Relaxed crystal structures

Hf15SiO32 (P1), relaxed in r2SCAN:
{"group": "P1", "cell": {"a": 7.356, "b": 7.421, "c": 10.188, "alpha": 84.07, "beta": 82.78, "gamma": 87.62}, "sites": [["Hf", "1a", 0, 0, 0], ["Hf", "1a", -0.0006, 0.0098, 0.5007], ["Hf", "1a", 0.1646, 0.2599, 0.2255], ["Hf", "1a", 0.2062, 0.7185, 0.2236], ["Hf", "1a", 0.2141, 0.7154, 0.7201], ["Hf", "1a", 0.4454, 0.0586, 0.5087], ["Hf", "1a", 0.4576, 0.0509, 0.9974], ["Hf", "1a", 0.4913, 0.5154, 0.4988], ["Hf", "1a", 0.5007, 0.5086, 0.0012], ["Hf", "1a", 0.6674, 0.7605, 0.7286], ["Hf", "1a", 0.6682, 0.7609, 0.2277], ["Hf", "1a", 0.7041, 0.2176, 0.229], ["Hf", "1a", 0.7268, 0.2248, 0.7305], ["Hf", "1a", 0.962, 0.5488, 0.5027], ["Hf", "1a", 0.962, 0.5395, 0.9955], ["Si", "1a", 0.1577, 0.2461, 0.7464], ["O", "1a", 0.0075, 0.2843, 0.609], ["O", "1a", 0.049, 0.8039, 0.3862], ["O", "1a", 0.0609, 0.7846, 0.8911], ["O", "1a", 0.1051, 0.4745, 0.3293], ["O", "1a", 0.1157, 0.4488, 0.814], ["O", "1a", 0.1955, 0.9807, 0.6357], ["O", "1a", 0.1987, 0.9925, 0.1304], ["O", "1a", 0.2229, 0.5163, 0.084], ["O", "1a", 0.2234, 0.5736, 0.5607], ["O", "1a", 0.2428, 0.1093, 0.3911], ["O", "1a", 0.2459, 0.1166, 0.8811], ["O", "1a", 0.3737, 0.2655, 0.6462], ["O", "1a", 0.4224, 0.6547, 0.3251], ["O", "1a", 0.4227, 0.6527, 0.8322], ["O", "1a", 0.4414, 0.2481, 0.1382], ["O", "1a", 0.4709, 0.7755, 0.0837], ["O", "1a", 0.4828, 0.7824, 0.5898], ["O", "1a", 0.5519, 0.2968, 0.3998], ["O", "1a", 0.5676, 0.2931, 0.8959], ["O", "1a", 0.6005, 0.975, 0.3344], ["O", "1a", 0.6185, 0.974, 0.8332], ["O", "1a", 0.6974, 0.4808, 0.6335], ["O", "1a", 0.7011, 0.4907, 0.1359], ["O", "1a", 0.7207, 0.0497, 0.5872], ["O", "1a", 0.7249, 0.0194, 0.0874], ["O", "1a", 0.7443, 0.613, 0.3932], ["O", "1a", 0.7503, 0.6016, 0.889], ["O", "1a", 0.9171, 0.167, 0.3364], ["O", "1a", 0.9313, 0.7555, 0.635], ["O", "1a", 0.9439, 0.152, 0.8278], ["O", "1a", 0.943, 0.7442, 0.133], ["O", "1a", 0.9701, 0.2688, 0.086]]}

HfGeO4 (I41/a), relaxed in PBE0:
{"group": "I4_1/a", "origin": 2, "cell": {"a": 4.852, "c": 10.509}, "sites": [["Hf", "4a", 0, 0.25, 0.125], ["Ge", "4b", 0, 0.25, 0.625], ["O", "16f", 0.1718, 0.0179, 0.2932]]}
